Relaxed surfaces of TiCuGa7Ag8Mg15S32 (P1)

Miller indices refer to the conventional cell with roughly a = 11.5 Å, b = 11.5 Å, c = 10.7 Å, alpha = 90.0°, beta = 90.0°, gamma = 90.0°. A slab's termination, or an adsorbate's site, needn't be the most stable one. Unless it was free, the lattice is the bulk crystal's, which may come from another functional.

A (110) slab (16 Ag, 2 Cu, 14 Ga, 30 Mg, 64 S and 2 Ti atoms), relaxed in r2SCAN with the first 64 atoms held:
128
Lattice="10.7479 0 0 -0.0174 16.1848 0 0 0 29.136" pbc="T T F"
Ag 0.014 0.003 11.483
Ga 5.373 0.006 11.482
S 6.723 1.846 11.484
S 1.333 2.204 11.497
Ag 5.324 3.99 11.549
Ga 0.051 4.097 11.52
S 6.692 6.22 11.499
Ag 0.022 8.037 11.49
Ti 5.334 8.068 11.525
S 6.669 9.946 11.514
S 1.322 10.271 11.497
Ga 0.005 12.139 11.493
Ag 5.324 12.178 11.493
S 1.334 13.988 11.476
S 6.696 14.339 11.495
S 1.396 5.913 11.595
S 4.032 0.024 13.33
S 3.997 7.976 13.325
S 9.421 12.15 13.348
S 9.428 4.043 13.351
Mg 8.07 2.027 13.518
Mg 2.71 2.101 13.51
Cu 2.683 6.074 13.536
Mg 8.093 6.059 13.547
Mg 2.679 10.074 13.52
Mg 8.081 10.128 13.548
Mg 2.676 14.166 13.511
Mg 8.056 14.17 13.517
S 9.431 0.003 13.687
S 3.994 4.159 13.685
S 9.414 8.101 13.677
S 4.027 12.12 13.696
S 1.399 6.257 15.44
Ga 0.013 0.014 15.538
Ag 5.404 0.01 15.491
S 1.328 1.872 15.527
S 6.693 2.213 15.535
Ag 0.042 4.117 15.537
Ga 5.339 4.069 15.492
S 6.707 5.904 15.542
Ga 0.04 8.055 15.515
Ag 5.374 8.085 15.506
S 1.33 9.949 15.535
S 6.693 10.289 15.546
Ag 0.005 12.144 15.548
Ga 5.359 12.14 15.548
S 6.69 13.995 15.544
S 1.331 14.347 15.55
S 9.422 0.014 17.394
S 4.051 4.052 17.387
S 9.439 8.088 17.37
S 4.046 12.151 17.407
Mg 8.068 2.04 17.541
Mg 2.662 2.059 17.546
Mg 2.671 6.077 17.499
Mg 8.085 14.155 17.544
Mg 8.076 6.076 17.559
Mg 2.68 10.121 17.565
Mg 8.095 10.118 17.558
Mg 2.63 14.137 17.614
S 4.055 0.007 17.719
S 9.432 4.048 17.733
S 4.046 8.098 17.716
S 9.44 12.152 17.751
S 1.427 1.855 7.331
S 6.795 2.209 7.34
S 6.763 5.908 7.349
S 1.366 9.946 7.324
S 6.774 13.991 7.336
S 1.396 14.333 7.32
S 1.403 6.24 7.365
S 6.75 10.277 7.355
Ga 0.416 0.005 7.894
Ag 5.776 0.012 7.874
Ag 0.385 4.031 7.893
Ga 5.768 4.046 7.916
Ga 0.384 8.087 7.918
Ag 5.744 8.085 7.937
Ga 5.763 12.147 7.903
Ag 0.357 12.152 7.871
S 9.411 0.005 9.271
S 4.031 4.055 9.306
S 9.379 8.099 9.298
S 4.01 12.135 9.281
Mg 2.66 2.032 9.429
Mg 8.063 2.037 9.417
Mg 8.059 6.055 9.399
Mg 2.6 10.148 9.401
Mg 8.036 10.124 9.411
Mg 2.653 14.169 9.397
Mg 8.029 14.173 9.417
Mg 2.595 6.029 9.481
S 4.005 0.005 9.664
S 9.392 4.059 9.704
S 3.948 8.1 9.695
S 9.359 12.142 9.687
S 1.305 5.957 19.539
S 6.665 10.012 19.54
S 6.639 1.9 19.578
S 1.279 2.13 19.557
Ga 0.038 4.058 19.601
S 6.659 6.202 19.555
Ga 5.386 8.117 19.593
S 1.315 10.264 19.588
Ga 0.061 12.182 19.638
S 1.294 14.089 19.625
S 6.705 14.269 19.577
Ti 5.359 16.135 19.603
Ag 5.092 4.081 19.757
Ag 10.5 8.123 19.77
Ag 5.06 12.155 19.789
Ag 10.465 16.161 19.833
Cu 3.041 13.824 20.988
Mg 3.043 2.069 21.218
Mg 3.054 5.964 21.227
Mg 8.413 6.204 21.229
Mg 8.398 10.017 21.238
Mg 8.418 1.951 21.258
Mg 3.077 10.341 21.281
Mg 8.444 14.248 21.306
S 4.004 15.999 21.341
S 9.531 4.072 21.497
S 4.125 8.125 21.477
S 9.53 12.124 21.524
S 4.064 4.005 22.035
S 9.409 0.033 22.098
S 9.458 8.108 22.051
S 4.122 12.269 22.079

A (110) slab (16 Ag, 2 Cu, 14 Ga, 30 Mg, 64 S and 2 Ti atoms), relaxed in r2SCAN with the first 63 atoms held:
128
Lattice="10.7479 0 0 -0.0174 16.1848 0 0 0 29.0609" pbc="T T F"
S 4.032 0.024 11.4
S 9.428 4.043 11.421
S 3.997 7.976 11.395
S 9.421 12.15 11.418
Mg 8.07 2.027 11.588
Mg 2.71 2.101 11.58
Cu 2.683 6.074 11.606
Mg 8.093 6.059 11.617
Mg 2.679 10.074 11.59
Mg 8.081 10.128 11.618
Mg 2.676 14.166 11.581
Mg 8.056 14.17 11.587
S 9.414 8.101 11.747
S 9.431 0.003 11.757
S 3.994 4.159 11.756
S 4.027 12.12 11.766
S 1.399 6.257 13.51
Ga 0.013 0.014 13.608
Ag 5.404 0.01 13.562
S 1.328 1.872 13.597
S 6.693 2.213 13.605
Ag 0.042 4.117 13.607
Ga 5.339 4.069 13.562
S 6.707 5.904 13.612
Ga 0.04 8.055 13.585
Ag 5.374 8.085 13.576
S 1.33 9.949 13.605
S 6.693 10.289 13.616
Ag 0.005 12.144 13.618
Ga 5.359 12.14 13.618
S 6.69 13.995 13.614
S 1.331 14.347 13.621
S 9.439 8.088 15.44
S 9.422 0.014 15.464
S 4.051 4.052 15.457
S 4.046 12.151 15.477
Mg 8.068 2.04 15.611
Mg 2.662 2.059 15.617
Mg 2.671 6.077 15.569
Mg 8.076 6.076 15.629
Mg 2.68 10.121 15.635
Mg 8.095 10.118 15.628
Mg 8.085 14.155 15.614
Mg 2.63 14.137 15.684
S 4.055 0.007 15.789
S 9.432 4.048 15.804
S 4.046 8.098 15.786
S 9.44 12.152 15.821
S 1.348 5.897 17.636
Ag 0.011 8.097 17.644
Ga 5.37 8.1 17.642
S 6.72 9.941 17.644
S 6.683 1.856 17.675
S 1.337 2.181 17.657
Ga 0.02 4.048 17.653
Ag 5.338 4.088 17.654
S 6.71 6.248 17.655
S 1.33 10.298 17.657
Ag 5.322 12.084 17.71
Ga 0.048 12.192 17.681
S 6.689 14.314 17.659
Ag 0.019 16.131 17.651
Ti 5.331 16.162 17.685
S 9.486 0.006 7.08
S 4.117 4.078 7.136
S 9.426 8.111 7.067
S 4.096 12.136 7.093
S 4.161 0.01 7.634
S 9.568 4.055 7.651
S 4.108 8.088 7.709
S 9.516 12.151 7.651
Mg 8.46 1.926 7.917
Mg 3.053 2.148 7.912
Mg 8.464 6.165 7.909
Mg 8.427 10.024 7.923
Mg 2.998 10.262 7.923
Mg 3.037 14.065 7.892
Mg 8.413 14.292 7.915
Mg 3.019 5.9 8.092
Ag 10.487 0.021 9.382
Ag 10.451 8.049 9.358
Ag 5.061 12.181 9.403
Ga 5.396 0.011 9.547
Ag 5.064 3.994 9.456
S 6.687 1.899 9.573
S 1.301 2.16 9.579
Ga 0.06 4.093 9.579
S 6.667 6.181 9.584
Ti 5.368 8.077 9.614
S 6.639 10.007 9.605
S 1.266 10.222 9.589
Ga 0.018 12.145 9.555
S 1.289 14.045 9.57
S 6.651 14.286 9.582
S 1.287 5.992 9.723
S 1.391 14.004 17.757
S 3.98 8.125 19.434
S 3.891 16.054 19.393
S 9.375 4.05 19.456
S 9.389 12.136 19.47
Mg 2.674 1.995 19.731
Mg 2.67 6.085 19.721
Mg 8.049 6.084 19.741
Mg 2.694 10.204 19.728
Mg 8.097 2.005 19.779
S 4.013 4.038 19.842
Mg 8.032 10.131 19.751
S 3.924 12.303 19.825
Mg 8.072 14.145 19.79
Cu 2.507 14.2 19.814
S 9.403 8.107 19.854
S 9.428 16.165 19.861
Ag 5.689 16.159 21.149
Ga 5.77 4.044 21.217
Ga 0.427 8.111 21.218
Ag 0.459 12.191 21.226
Ga 5.677 12.173 21.166
Ga 0.484 16.111 21.218
Ag 0.414 4.025 21.251
Ag 5.742 8.097 21.251
S 1.435 1.834 21.786
S 6.724 2.161 21.773
S 6.762 5.897 21.796
S 1.405 6.24 21.785
S 1.424 9.958 21.791
S 6.702 10.326 21.766
S 6.726 14 21.788
S 1.513 14.318 21.851

A (1-10) slab (16 Ag, 2 Cu, 14 Ga, 30 Mg, 64 S and 2 Ti atoms), relaxed in r2SCAN with the first 60 atoms held:
128
Lattice="10.7479 0 0 -0.012 16.1807 0 0 0 29.148" pbc="T T F"
Mg 2.67 14.155 11.528
Mg 2.65 2.038 11.604
Mg 8.056 2.043 11.586
Mg 2.698 6.074 11.647
Mg 8.058 6.067 11.573
Mg 2.671 10.11 11.574
Mg 8.085 10.117 11.571
Mg 8.072 14.126 11.582
S 6.684 12.129 11.742
S 1.313 16.178 11.726
S 6.681 4.05 11.759
S 1.321 8.088 11.75
Ag 5.313 8.034 13.536
Ga 0.008 0.001 13.593
Ag 5.326 0 13.633
S 9.42 1.85 13.593
S 4.039 2.197 13.597
Ga 5.327 4.092 13.615
S 9.416 6.232 13.589
Ga 0.039 8.063 13.644
S 9.431 9.923 13.604
S 4.037 10.268 13.604
Ag -0.004 12.126 13.597
Ga 5.35 12.126 13.593
S 4.018 13.979 13.574
S 9.411 14.326 13.604
Ag 0.03 4.047 13.662
S 3.983 5.898 13.706
S 1.336 0.018 15.442
S 6.695 4.041 15.449
S 6.681 12.13 15.448
S 1.384 7.989 15.459
Mg 8.064 2.024 15.622
Mg 2.659 2.085 15.622
Cu 2.671 6.047 15.62
Mg 8.081 6.036 15.606
Mg 2.621 10.059 15.59
Mg 8.076 10.13 15.608
Mg 2.666 14.162 15.62
Mg 8.046 14.156 15.624
S 1.387 4.143 15.803
S 6.68 8.085 15.767
S 1.322 12.123 15.801
S 6.687 16.179 15.793
S 3.985 6.258 17.522
Ag -0.001 0.009 17.642
Ga 5.358 0.011 17.645
S 4.034 1.867 17.643
S 9.427 2.213 17.634
Ga 0.028 4.068 17.601
Ag 5.362 4.077 17.63
S 9.402 5.906 17.647
Ag 0.01 8.093 17.584
Ti 5.322 8.058 17.615
S 4.028 9.954 17.645
Ag 5.377 12.182 17.649
S 9.404 13.987 17.641
S 9.395 10.28 17.652
Ga 10.734 12.135 17.652
S 4.005 14.343 17.663
S 6.647 4.032 7.091
S 1.316 8.142 7.09
S 6.672 12.118 7.062
S 1.358 16.085 7.068
S 1.219 4.057 7.639
S 6.585 8.089 7.625
S 6.653 16.165 7.65
S 1.324 12.272 7.686
Mg 2.27 1.88 7.862
Mg 7.757 2.16 7.904
Mg 7.696 5.961 7.889
Mg 2.309 6.207 7.924
Mg 2.335 10.099 7.876
Mg 7.729 10.21 7.885
Mg 7.775 13.992 7.868
Cu 2.252 14.328 8.054
Ag 5.604 12.161 9.329
Ag 0.337 16.123 9.315
Ag 5.63 4.067 9.379
Ag 0.265 8.121 9.361
Ga 10.716 4.048 9.533
Ga 5.334 8.1 9.522
Ga 0.025 12.172 9.496
S 4.027 14.299 9.458
Ti 5.305 16.14 9.5
S 4.062 1.898 9.563
S 9.471 2.123 9.593
S 9.448 5.954 9.563
S 4.067 6.193 9.603
S 4.081 10.01 9.578
S 9.468 10.264 9.565
S 9.445 14.048 9.593
S 1.302 4.06 11.405
S 6.699 8.099 11.38
S 1.311 12.135 11.415
S 6.652 16.166 11.389
S 6.748 0.004 19.449
S 6.761 8.064 19.417
S 1.364 4.047 19.456
S 1.352 12.146 19.476
Mg 2.698 2.026 19.717
Mg 8.089 2.03 19.698
Mg 8.118 6.021 19.732
Mg 2.691 6.062 19.661
Mg 2.665 10.125 19.746
Mg 8.096 10.124 19.732
Mg 2.685 14.174 19.745
Mg 8.071 14.162 19.714
S 6.702 4.044 19.838
S 1.336 8.09 19.827
S 1.331 0.006 19.868
S 6.71 12.128 19.852
Ga 10.323 0.007 21.241
Ga 4.951 4.041 21.217
Ag 4.968 8.093 21.178
Ga 10.35 8.079 21.227
Ga 4.959 12.147 21.232
Ag 4.995 0.012 21.253
Ag 10.365 4.032 21.255
Ag 10.332 12.143 21.273
S 3.949 5.908 21.745
S 9.31 1.857 21.801
S 3.952 2.195 21.803
S 9.347 6.232 21.815
S 9.34 9.928 21.806
S 3.973 10.278 21.79
S 3.961 13.994 21.811
S 9.305 14.333 21.807

A (10-1) slab (16 Ag, 2 Cu, 14 Ga, 30 Mg, 64 S and 2 Ti atoms), relaxed in r2SCAN with the first 64 atoms held:
128
Lattice="11.4418 0 0 -0.0109 15.698 0 0 0 28.6117" pbc="T T F"
S 1.54 8.125 11.296
S 7.274 8.116 11.303
S 1.326 12.081 11.277
S 7.013 12.07 11.259
Ag 2.937 14.141 11.334
S 7.01 0.458 11.445
Mg 2.865 2.333 11.362
Mg 8.581 2.336 11.369
S 1.55 4.392 11.445
Ga 8.584 6.249 11.38
Ga 2.873 6.262 11.43
Mg 2.89 10.15 11.383
Mg 8.556 10.184 11.372
Ag 8.539 14.111 11.404
S 1.32 0.432 11.453
S 7.265 4.394 11.463
S 9.908 6.309 13.241
Ga 0.016 0.496 13.317
Ga 5.717 0.501 13.327
S 4.405 2.365 13.263
S 10.159 2.372 13.253
Mg 0.038 4.44 13.345
Mg 5.679 4.461 13.342
S 4.094 6.298 13.326
Ag 5.674 8.282 13.324
Mg 5.72 12.262 13.33
Ag 0.04 8.356 13.376
S 4.179 10.377 13.426
S 9.886 10.379 13.41
Mg -0.005 12.26 13.363
S 4.408 14.324 13.421
S 10.133 14.327 13.393
S 1.324 0.54 15.185
S 7.038 0.533 15.193
Ag 8.563 2.588 15.238
S 1.559 12.26 15.218
S 7.273 12.288 15.219
Ag 2.853 2.6 15.308
Cu 2.879 6.494 15.274
Mg 8.553 6.516 15.255
Ga 2.847 10.354 15.287
Ga 8.576 10.419 15.286
Mg 2.859 14.33 15.315
Mg 8.578 14.346 15.286
S 7.033 4.619 15.382
S 1.386 4.722 15.414
S 1.618 8.458 15.354
S 7.255 8.565 15.351
S 4.34 6.508 17.082
S 4.171 10.466 17.148
S 9.896 10.453 17.148
Mg 0.027 0.701 17.243
Ti 0.05 4.686 17.216
Ga 5.682 4.703 17.23
S 10.128 6.532 17.178
Mg 5.67 8.54 17.226
Mg 0.063 8.61 17.196
Ag 0.008 12.5 17.247
Mg 5.728 0.73 17.254
S 4.423 2.795 17.317
S 10.158 2.808 17.287
Ag 5.716 12.511 17.256
S 9.888 14.541 17.339
S 4.163 14.554 17.366
S 1.561 3.958 7.094
S 7.286 3.974 7.106
S 6.91 7.834 7.223
S 1.17 7.856 7.207
S 1.517 0.207 7.449
S 6.944 11.996 7.45
S 7.15 0.313 7.452
S 1.391 12.129 7.66
Mg 2.533 6.06 7.805
Mg 8.282 6.06 7.798
Ga 2.467 2.141 7.879
Ga 8.208 2.193 7.913
Ag 2.44 9.795 7.949
Ag 8.144 9.828 7.879
Mg 8.191 13.905 7.94
Cu 2.456 14.022 8.198
Ag 0.198 4.205 9.234
Ag 5.896 4.228 9.247
S 4.187 2.221 9.313
S 9.926 2.187 9.327
Mg 0.055 8.078 9.288
Mg 5.766 8.091 9.289
Ga 5.702 12.008 9.313
S 4.392 13.882 9.295
Mg 5.617 0.238 9.39
Mg 0.034 0.255 9.357
S 10.131 10.16 9.429
Ti 0.036 12.038 9.361
S 10.114 13.936 9.363
S 9.946 6.152 9.541
S 4.406 10.138 9.477
S 4.205 6.173 9.552
S 1.555 0.779 19.146
S 7.275 0.769 19.146
S 1.393 4.778 19.088
S 7.069 4.751 19.082
Mg 8.532 10.648 19.178
Mg 2.825 10.655 19.181
S 7.315 12.724 19.248
Mg 2.962 2.791 19.332
Mg 8.61 2.818 19.332
Ag 3.194 6.728 19.321
S 1.357 8.682 19.289
S 7.042 8.696 19.274
S 1.592 12.725 19.252
Ga 8.626 14.647 19.28
Ga 2.901 14.651 19.299
Ag 8.734 6.682 19.408
Mg 5.397 12.748 20.646
Mg 11.115 12.745 20.645
Ag 5.342 1.104 20.733
Ag 11.057 1.104 20.706
Ga 5.338 8.718 20.703
Ga 11.082 8.729 20.694
Mg 5.41 4.846 20.833
Mg 11.132 4.846 20.828
S 4.319 10.628 21.144
S 10.038 10.623 21.133
S 4.078 14.61 21.19
S 9.8 14.61 21.173
S 4.048 3.064 21.42
S 9.77 3.063 21.388
S 10.159 6.948 21.511
S 4.426 6.945 21.552

A (011) slab (16 Ag, 2 Cu, 14 Ga, 30 Mg, 64 S and 2 Ti atoms), relaxed in r2SCAN with the first 64 atoms held:
128
Lattice="11.4441 0 0 -0.0003 15.6881 0 0 0 28.6478" pbc="T T F"
S 4.174 0.752 11.314
S 9.898 0.761 11.303
S 4.412 4.712 11.289
S 10.117 4.723 11.296
Mg 2.814 10.643 11.337
Mg 2.886 2.815 11.412
Mg 8.559 2.796 11.402
Ag 2.825 6.73 11.373
Ag 8.576 6.835 11.402
S 10.207 8.759 11.384
Mg 8.627 10.609 11.358
S 9.891 12.713 11.436
Ga 2.854 14.577 11.394
Ga 8.585 14.577 11.382
S 4.397 8.771 11.468
S 4.149 12.706 11.46
S 7.031 10.683 13.239
Ga 5.711 8.822 13.331
Ga 11.42 8.817 13.283
S 1.303 10.685 13.269
Mg 0.007 12.745 13.297
Mg 5.714 12.746 13.338
S 1.536 14.642 13.259
S 7.284 14.624 13.257
Ag 5.725 0.978 13.354
Ag 11.396 0.992 13.388
S 1.543 3.015 13.426
Mg 0.007 4.904 13.388
Mg 5.713 4.878 13.368
S 1.308 6.962 13.418
S 7.014 6.95 13.427
S 7.288 3.009 13.459
S 4.145 4.908 15.239
S 9.887 4.929 15.242
S 4.41 8.867 15.211
S 10.136 8.87 15.189
Ga 2.81 3.046 15.341
Ga 8.63 3.019 15.329
Mg 2.856 6.976 15.309
Mg 8.579 6.984 15.307
Ag 2.881 10.919 15.254
Ag 8.548 10.866 15.292
Mg 2.826 14.858 15.323
Mg 8.594 14.908 15.305
S 4.163 1.197 15.375
S 10.121 12.94 15.389
S 4.397 12.972 15.402
S 9.967 1.201 15.468
S 1.485 3.005 17.165
S 7.274 3.107 17.168
Mg 11.432 9.053 17.246
S 1.204 14.938 17.205
S 7.043 14.856 17.197
Cu 0.009 1.238 17.269
Mg 5.719 1.231 17.259
Ag 0.039 5.087 17.257
Ag 5.709 5.137 17.264
Mg 5.72 9.066 17.263
S 7.029 11.136 17.333
S 1.317 11.16 17.324
Ga 5.72 13.006 17.261
Ti 11.441 13.048 17.264
S 1.544 7.184 17.363
S 7.266 7.184 17.36
S 4.149 12.278 7.141
S 9.931 12.321 7.095
S 4.537 0.473 7.234
S 10.293 0.515 7.211
S 10.138 8.64 7.414
S 4.45 4.727 7.499
S 4.253 8.638 7.494
S 10.173 4.613 7.622
Mg 3.175 14.371 7.814
Mg 8.939 14.394 7.803
Ag 3.358 2.497 7.865
Ga 9.08 10.493 7.902
Ag 8.908 2.336 7.991
Ga 3.169 10.521 7.959
Mg 3.126 6.593 8.061
Mg 9.055 6.662 8.167
Ag 11.309 12.491 9.246
Mg 5.671 0.729 9.306
Mg 11.404 0.726 9.303
S 1.449 10.43 9.335
S 7.321 10.527 9.295
Ag 5.569 12.524 9.264
Ti 0.03 4.666 9.419
Ga 5.68 4.652 9.356
S 7.016 6.551 9.396
S 1.149 6.656 9.414
Mg 5.776 8.627 9.417
Cu 11.379 8.643 9.381
S 1.362 2.796 9.453
S 7.01 2.804 9.504
S 7.241 14.498 9.529
S 1.5 14.492 9.55
S 9.89 9.111 19.137
S 4.358 13.081 19.103
S 10.066 13.095 19.106
S 10.099 1.311 19.157
Mg 2.855 3.282 19.164
Mg 8.66 3.269 19.184
S 9.856 5.365 19.234
S 4.179 9.097 19.159
S 4.378 1.342 19.305
S 4.111 5.349 19.253
Ga 2.813 7.277 19.299
Ga 8.541 7.273 19.289
Mg 2.838 11.133 19.383
Mg 8.494 11.117 19.358
Ag 2.672 15.006 19.382
Ag 8.367 15.103 19.421
Ga 0.309 1.366 20.598
Mg 0.319 5.378 20.645
Mg 6.045 5.369 20.633
Ga 6.096 1.367 20.719
Ag 0.379 9.429 20.713
Ag 6.117 9.423 20.744
Mg 0.325 13.194 20.86
Mg 6.022 13.178 20.856
S 1.361 3.248 21.112
S 7.14 3.264 21.14
S 1.631 7.247 21.186
S 7.363 7.234 21.179
S 1.659 11.386 21.421
S 7.39 11.397 21.432
S 1.266 15.309 21.483
S 6.991 15.273 21.568

A (101) slab (16 Ag, 2 Cu, 14 Ga, 30 Mg, 64 S and 2 Ti atoms), relaxed in r2SCAN with the first 64 atoms held:
128
Lattice="11.4418 0 0 0.0167 15.7017 0 0 0 28.6021" pbc="T T F"
Ag 8.574 8.904 11.349
Ag 2.864 8.975 11.341
S 4.434 10.991 11.272
S 10.169 10.963 11.257
S 4.204 14.943 11.295
S 9.911 14.926 11.291
Ga 2.855 1.097 11.435
Ga 8.584 1.099 11.369
S 4.179 2.961 11.44
Mg 2.876 5.019 11.36
Mg 8.592 5.026 11.358
S 4.416 6.919 11.448
S 10.17 6.909 11.44
Mg 2.915 12.89 11.393
Mg 8.581 12.881 11.358
S 9.904 2.96 11.452
S 7.263 1.049 13.224
S 7.02 4.985 13.237
S 1.626 1.045 13.331
Mg 0.071 2.893 13.294
S 1.331 4.992 13.263
Ga 0.026 6.856 13.316
Ga 5.728 6.866 13.311
Mg 5.739 10.799 13.329
Ag 0.065 14.766 13.309
Mg 5.678 2.918 13.366
S 1.335 8.723 13.39
S 7.049 8.73 13.397
Mg 0.038 10.787 13.358
S 1.564 12.676 13.409
S 7.299 12.682 13.419
Ag 5.699 14.71 13.38
Ag 2.959 4.748 15.24
S 4.43 6.842 15.188
S 10.155 6.814 15.184
S 4.185 10.794 15.207
S 9.91 10.766 15.218
Cu 2.887 0.841 15.286
Mg 8.561 0.824 15.263
Ag 8.56 4.816 15.274
Mg 2.881 8.732 15.301
Mg 8.6 8.705 15.284
Ga 8.608 12.642 15.286
Ga 2.898 12.692 15.277
S 9.933 14.503 15.343
S 4.348 2.647 15.386
S 10.136 2.745 15.367
S 4.119 14.587 15.359
S 1.394 0.871 17.063
S 1.575 12.59 17.144
S 7.29 12.608 17.143
S 7.041 0.832 17.164
Ti 0.058 2.667 17.212
Ga 5.69 2.682 17.196
Mg 5.742 6.622 17.241
Mg 0.016 6.655 17.245
Ag 0.03 10.546 17.249
Ag 5.738 10.556 17.238
Mg 0.063 14.489 17.215
Mg 5.703 14.488 17.194
S 7.035 4.543 17.303
S 1.348 4.562 17.293
S 7.295 8.509 17.333
S 1.581 8.507 17.361
S 4.159 3.38 7.102
S 9.883 3.39 7.092
S 4.543 15.226 7.224
S 10.312 15.197 7.197
S 10.019 7.065 7.448
S 4.177 7.127 7.459
S 4.382 10.868 7.499
S 10.179 11.111 7.553
Mg 3.169 1.305 7.829
Mg 8.916 1.279 7.778
Ag 3.461 13.134 7.815
Ga 3.256 5.19 7.892
Ga 8.962 5.172 7.904
Mg 8.919 9.145 7.969
Ag 8.902 13.385 7.967
Cu 3.273 9.055 8.131
Ag 5.55 3.141 9.233
Ag 11.26 3.131 9.234
S 1.53 5.124 9.326
S 7.245 5.186 9.313
Mg 5.698 7.145 9.346
S 1.355 9.173 9.26
Ti 0.065 11.046 9.347
Ga 5.639 11.038 9.297
Mg 5.689 14.954 9.284
Mg 11.43 14.962 9.285
Mg 0.109 7.103 9.382
S 7.023 9.158 9.372
S 1.396 12.906 9.414
S 7.242 1.187 9.518
S 7.015 12.877 9.48
S 1.499 1.186 9.571
S 4.383 2.608 19.095
S 10.116 2.574 19.062
S 9.911 6.575 19.126
S 4.216 6.589 19.155
S 4.157 10.328 19.248
S 9.87 10.33 19.238
Mg 2.929 12.396 19.177
Mg 8.652 12.408 19.168
Ag 2.672 0.694 19.319
Mg 8.523 4.55 19.302
Ga 2.85 8.403 19.297
Ga 8.556 8.406 19.267
S 4.4 14.36 19.283
S 10.146 14.367 19.266
Ag 8.358 0.628 19.353
Mg 2.867 4.551 19.351
Mg 0.344 10.299 20.637
Mg 6.079 10.309 20.637
Ag 6.16 6.242 20.727
Ag 0.399 6.257 20.698
Ga 0.409 14.321 20.69
Ga 6.118 14.336 20.69
Mg 0.353 2.507 20.827
Mg 6.063 2.511 20.819
S 1.427 12.417 21.138
S 7.153 12.433 21.126
S 1.662 8.439 21.181
S 7.395 8.444 21.169
S 1.69 4.305 21.399
S 7.452 4.275 21.399
S 1.328 0.4 21.488
S 7.031 0.404 21.527

A (01-1) slab (16 Ag, 2 Cu, 14 Ga, 30 Mg, 64 S and 2 Ti atoms), relaxed in r2SCAN with the first 64 atoms held:
128
Lattice="11.4441 0 0 -0.0054 15.7082 0 0 0 28.5951" pbc="T T F"
S 1.323 3.628 11.232
Ag 2.887 1.546 11.344
S 7.035 3.634 11.257
S 1.546 7.573 11.29
S 7.291 7.605 11.298
Ag 8.554 1.581 11.399
Mg 2.889 5.55 11.364
Mg 8.561 5.539 11.382
Ga 2.812 9.485 11.378
Ga 8.633 9.472 11.404
S 7.277 11.313 11.432
Mg 2.815 13.328 11.375
Mg 8.627 13.347 11.41
S 1.488 11.304 11.533
S 7.031 15.229 11.454
S 1.303 15.259 11.453
S 4.165 9.404 13.225
S 9.969 9.497 13.227
Mg 5.726 3.436 13.319
Mg 11.438 3.418 13.33
Ag 5.728 7.373 13.318
Ag 11.399 7.408 13.306
Cu 0.011 11.297 13.303
Mg 5.722 11.286 13.309
S 4.397 13.342 13.251
S 10.207 13.257 13.258
Ga 5.711 15.205 13.317
Ga 11.42 15.156 13.318
S 4.415 1.375 13.39
S 10.142 1.353 13.385
S 4.177 5.324 13.416
S 9.901 5.313 13.406
S 1.55 3.418 15.203
S 7.272 3.415 15.203
Mg 2.83 9.226 15.245
Mg 8.598 9.21 15.195
Ag 8.576 13.155 15.179
S 1.308 15.175 15.179
S 7.014 15.183 15.191
Mg 2.861 1.355 15.283
Mg 8.584 1.353 15.275
Ga 2.857 5.286 15.28
Ga 8.588 5.274 15.28
S 1.539 7.152 15.333
S 1.207 11.108 15.283
Ag 2.825 13.12 15.282
S 7.287 7.149 15.35
S 7.046 11.096 15.364
S 9.895 5.212 17.144
S 4.4 9.186 17.133
Ag 5.714 3.191 17.24
S 4.153 5.236 17.152
Mg 0.01 7.071 17.228
Mg 5.717 7.112 17.23
S 10.125 9.171 17.164
Ti 0 11.049 17.174
Ga 5.723 11.044 17.216
Mg 0.008 15.016 17.23
S 4.151 1.156 17.342
S 9.892 1.16 17.321
Ag 0.045 3.181 17.29
S 4.412 12.909 17.291
S 10.118 12.918 17.28
Mg 5.713 14.995 17.255
S 1.506 11.728 7.056
S 7.246 11.713 7.071
S 1.132 7.842 7.178
S 6.884 7.86 7.219
S 6.953 3.662 7.43
S 1.292 3.741 7.536
S 1.421 15.406 7.456
S 7.134 15.374 7.465
Ag 8.113 5.864 7.848
Mg 2.502 9.635 7.776
Mg 8.257 9.639 7.803
Ag 2.556 6.053 7.945
Ga 2.444 13.481 7.9
Ga 8.177 13.47 7.911
Mg 2.532 1.763 8.016
Mg 8.197 1.76 7.985
S 10.168 1.776 9.345
Ti 0.001 3.722 9.348
Ga 5.778 3.726 9.329
Mg 5.773 7.642 9.317
Mg 0.054 7.659 9.3
Ag 0.279 11.476 9.313
Ag 5.908 11.454 9.258
S 4.157 13.465 9.308
S 9.903 13.455 9.304
S 4.473 1.796 9.356
S 10.102 5.563 9.406
Mg 5.655 15.397 9.44
Mg 11.394 15.376 9.434
S 4.432 5.553 9.465
S 4.175 9.538 9.507
S 9.946 9.56 9.508
S 1.38 10.948 19.005
S 7.095 10.959 19.05
S 1.529 14.931 19.121
S 7.286 14.964 19.119
S 7.285 2.97 19.213
Mg 2.781 5.001 19.226
Ga 2.837 1.098 19.3
Ga 8.671 1.096 19.305
S 1.534 2.976 19.305
Mg 8.631 4.956 19.265
S 7.092 6.937 19.256
S 1.353 7.007 19.261
Mg 2.945 12.952 19.325
Ag 3.086 8.956 19.361
Ag 8.713 8.988 19.43
Mg 8.606 12.93 19.357
Cu 11.076 3.019 20.478
Mg 5.405 2.923 20.662
Ga 5.385 6.941 20.687
Ga 11.073 6.907 20.705
Ag 5.341 14.605 20.688
Ag 10.971 14.729 20.727
Mg 11.146 10.849 20.8
Mg 5.436 10.856 20.81
S 9.905 1.247 21.115
S 10.163 4.974 21.137
S 4.34 5.059 21.141
S 4.082 1.057 21.153
S 4.06 12.627 21.382
S 9.821 12.656 21.363
S 4.476 8.743 21.486
S 10.19 8.749 21.475
